Relaxed point defects in SnNb2O6 (C2/c)

Each is one defect in a periodic cell, named by the atoms that it adds and removes. Nearby atoms may have rearranged, and its site needn't be the most stable one. Unless it was free, the lattice is the bulk crystal's, which may come from another functional.

One interstitial H atom (HNb16O48Sn8, charge -1), loosely relaxed in r2SCAN:
73
Lattice="8.475 2.4459 5.5446 8.6941 2.4459 -5.6267 0.1095 9.7836 -5.5856" pbc="T T T"
O 7.538 11.876 -8.912
O 10.061 12.578 -8
O 6.289 9.624 -7.929
Sn 8.737 6.193 -7.056
Sn 8.763 11.236 -6.97
Nb 5.798 8.471 -6.532
O 12.501 11.962 -6.464
O 3.924 9.516 -6.402
O 7.472 7.641 -6.147
O 11.098 9.628 -6.011
O 6.256 5.049 -5.19
O 9.84 6.991 -5.175
O 14.85 12.422 -5.218
O 1.347 9.402 -5.131
O 9.961 11.939 -5.125
O 6.324 9.65 -5.013
O 4.824 7.549 -4.786
O 13.479 10.114 -4.816
Nb 11.496 6.248 -4.636
Nb 3.024 8.59 -4.587
Nb 11.592 11.077 -4.633
Sn 8.538 8.513 -4.298
Sn 8.709 3.561 -4.249
Nb 5.78 11.133 -3.919
Nb 14.32 8.664 -3.807
Nb 14.349 13.508 -3.792
Nb 5.74 6.056 -3.701
O 12.371 7.715 -3.677
O 3.867 10.126 -3.676
O 12.433 12.558 -3.653
O 3.785 5.2 -3.622
O 15.989 9.454 -3.368
O 7.366 7.002 -3.329
O 11.027 5.136 -3.223
O 2.46 7.56 -3.165
O 11.057 10.04 -3.2
O 6.132 4.705 -2.356
O 14.77 7.176 -2.446
O 9.847 7.728 -2.358
O 6.243 9.678 -2.404
O 1.267 5.291 -2.296
O 13.454 4.612 -2.079
O 4.842 2.186 -1.977
O 4.819 7.082 -1.979
O 13.414 9.469 -2.026
Nb 11.575 3.654 -1.893
Nb 11.485 8.517 -1.858
Nb 2.948 1.2 -1.795
Nb 2.937 6.071 -1.785
Sn 8.562 6.221 -1.477
Sn 8.655 11.104 -1.446
Nb 14.292 6.074 -1.033
Nb 5.707 8.576 -1.035
O 12.355 7.036 -0.88
Nb 5.754 3.506 -0.807
O 3.77 4.62 -0.811
O 7.694 3.25 -0.701
O 15.958 5.262 -0.601
O 11.01 4.697 -0.46
O 7.353 7.736 -0.53
O 2.422 2.289 -0.385
O 10.963 9.604 -0.444
H 6.236 1.866 -0.056
O 6.133 5.076 0.438
O 9.794 6.959 0.452
O 13.376 5.181 0.759
O 4.68 2.898 0.887
Nb 11.461 6.167 0.916
Sn 8.567 8.489 1.346
Sn 8.621 3.687 1.353
O 7.323 2.131 2.157
O 10.955 5.088 2.345
O 9.772 2.838 3.257

One interstitial H atom (HNb40O120Sn20, charge +1), loosely relaxed in r2SCAN:
181
Lattice="8.3655 2.4459 11.1302 -8.8036 2.4459 11.2123 -0.2191 -9.7836 11.1712" pbc="T T T"
O 1.172 0.404 3.282
Sn -0.062 -1.128 4.18
O -1.324 0.37 5.098
O 1.12 -0.373 6.072
O -3.888 0.311 6.443
Nb 2.774 -1.181 6.555
Sn -0.129 -3.757 6.978
Sn -0.128 1.141 6.982
Nb -3.025 -1.173 7.414
O 3.618 0.318 7.518
O -1.372 -0.375 7.889
O 2.272 -2.233 7.998
O -2.597 -2.664 8.764
O 1.064 -4.519 8.869
O 1.067 0.374 8.868
O -3.943 -0.334 9.234
Nb 2.724 -3.723 9.345
Nb 2.726 1.171 9.347
Sn -0.189 -6.038 9.758
Sn -0.179 -1.138 9.779
Nb -3.089 -3.732 10.206
Nb -3.098 1.167 10.207
O 3.571 -0.32 10.319
O -5.039 2.077 10.333
O -1.43 -4.532 10.679
O -1.44 0.365 10.687
O 2.226 -2.665 10.79
O -6.432 -0.31 10.796
O 2.224 2.233 10.788
O 5.939 0.206 11.514
O -2.656 -2.243 11.559
O 1.009 -5.281 11.653
O 1.011 -0.376 11.661
O -7.584 2.028 11.697
O -3.999 -4.581 12.021
O 4.592 -2.128 11.984
O -4.012 0.313 12.035
Nb 2.676 -6.032 12.137
Nb 2.673 -1.176 12.139
Nb -5.984 1.067 12.069
Sn -0.244 -8.664 12.551
Sn -0.245 -3.761 12.566
Sn -0.236 1.133 12.563
Nb -3.151 -6.07 12.995
Nb -3.148 -1.189 13.008
Nb 5.433 1.268 12.956
O 3.514 -4.555 13.111
O 3.514 0.317 13.112
O -5.082 -2.126 13.151
O 7.093 2.073 13.429
O -1.492 -5.267 13.476
O -1.497 -0.371 13.473
O 2.193 -7.093 13.6
O 2.168 -2.233 13.582
O 2.167 2.656 13.581
O -6.405 0.226 13.653
O 5.885 -0.217 14.306
O -2.816 2.226 14.296
O -2.701 -7.551 14.351
O 0.959 -4.522 14.445
O -2.71 -2.665 14.351
O 0.957 0.373 14.448
O -7.625 -2.078 14.497
O -4.045 -5.214 14.821
O 4.537 -2.77 14.779
O -4.054 -0.34 14.828
O 4.537 2.125 14.775
Nb 2.616 -3.724 14.927
Nb 2.62 1.169 14.928
Nb 2.592 -8.57 14.975
Nb -5.965 -1.298 14.994
Sn -0.297 -1.133 15.35
Sn -0.298 -6.027 15.361
Nb 5.382 -1.276 15.749
Nb -3.202 -8.615 15.791
Nb -3.204 -3.727 15.801
Nb -3.226 1.165 15.786
O 3.451 -5.22 15.902
O 3.461 -0.322 15.904
O -5.145 2.135 15.912
O -5.127 -2.78 15.959
O 7.041 -2.081 16.23
O -1.549 0.393 16.241
O -1.544 -4.519 16.275
O 2.064 -7.548 16.406
O -6.468 -5.113 16.431
O 2.099 -2.663 16.369
O -6.475 -0.221 16.422
O 2.11 2.237 16.368
O -2.759 -7.131 17.149
O 5.82 -4.693 17.1
O -2.762 -2.236 17.146
O 5.831 0.204 17.104
O -2.777 2.657 17.125
O 0.894 -0.377 17.235
O 0.9 -5.253 17.251
O -7.682 -2.831 17.294
O 4.462 -7.028 17.558
O -4.106 -4.58 17.62
O 4.476 -2.135 17.565
O -4.107 0.322 17.594
Nb 2.557 -6.045 17.742
Nb 2.549 -1.197 17.702
Nb 2.566 3.711 17.723
Nb -6.027 -3.633 17.782
Sn -0.368 1.13 18.137
Sn -0.355 -3.754 18.165
Nb 5.327 -3.618 18.539
Nb -3.257 -6.071 18.592
Nb -3.271 -1.176 18.586
Nb -3.273 3.715 18.575
O -5.187 -7.024 18.747
O 3.408 -4.567 18.703
O -5.185 -2.131 18.741
O 3.404 0.31 18.687
O 6.989 -2.825 19.02
O -1.6 -5.268 19.07
O -1.609 -0.376 19.054
O 2.057 -7.116 19.175
O -6.526 -4.674 19.248
O 2.063 -2.237 19.162
O 2.054 2.643 19.16
O -2.812 -7.565 19.933
O 5.774 -5.106 19.889
O -2.821 -2.66 19.939
O -2.817 2.232 19.927
O 0.851 -4.522 20.04
O 0.852 0.326 20.007
O -7.747 -6.96 20.084
O 4.426 -7.658 20.353
O -4.154 -5.225 20.419
O 4.429 -2.769 20.36
O -4.163 -0.321 20.401
Nb 2.52 1.097 20.433
Nb 2.509 -3.722 20.521
Nb -6.076 -6.188 20.554
Sn -0.424 -1.158 20.95
Sn -0.432 3.75 20.914
Sn -0.398 -6.033 20.953
Nb 5.266 -6.166 21.329
Nb -3.309 -3.728 21.383
Nb -3.319 1.173 21.372
O 3.357 -5.211 21.49
O -5.248 -2.787 21.536
O 3.346 -0.335 21.478
O 6.928 -6.973 21.802
O -1.655 0.37 21.847
O -1.646 -4.516 21.862
O 1.998 -2.662 21.96
O -6.508 -5.205 22.101
O -2.879 -7.118 22.716
O 5.724 -4.689 22.687
O -2.873 -2.231 22.727
O 0.806 -5.26 22.828
O 0.779 -0.399 22.833
O 4.373 -7.024 23.151
O -4.191 -4.561 23.225
Nb 2.462 -6.07 23.313
Nb 2.446 -1.181 23.314
H -5.816 -6.262 23.503
Sn -0.406 -3.731 23.728
Sn -0.474 1.118 23.733
O -5.413 -6.907 24.133
Nb -3.285 -6.031 24.174
Nb -3.367 -1.169 24.17
O 3.299 -4.577 24.289
O -1.643 -5.263 24.632
O -1.705 -0.38 24.652
O 1.95 -2.238 24.758
O -2.932 -2.672 25.515
O 0.75 -4.519 25.633
O -4.269 -5.233 25.969
Nb 2.411 -3.72 26.112
Sn -0.511 -1.143 26.538
Sn -0.477 -6.028 26.56
Nb -3.431 -3.725 26.959
O 3.245 -5.213 27.084
O -1.767 -4.524 27.434
O 0.679 -5.271 28.42
Sn -0.58 -3.754 29.318
O -1.825 -5.27 30.222
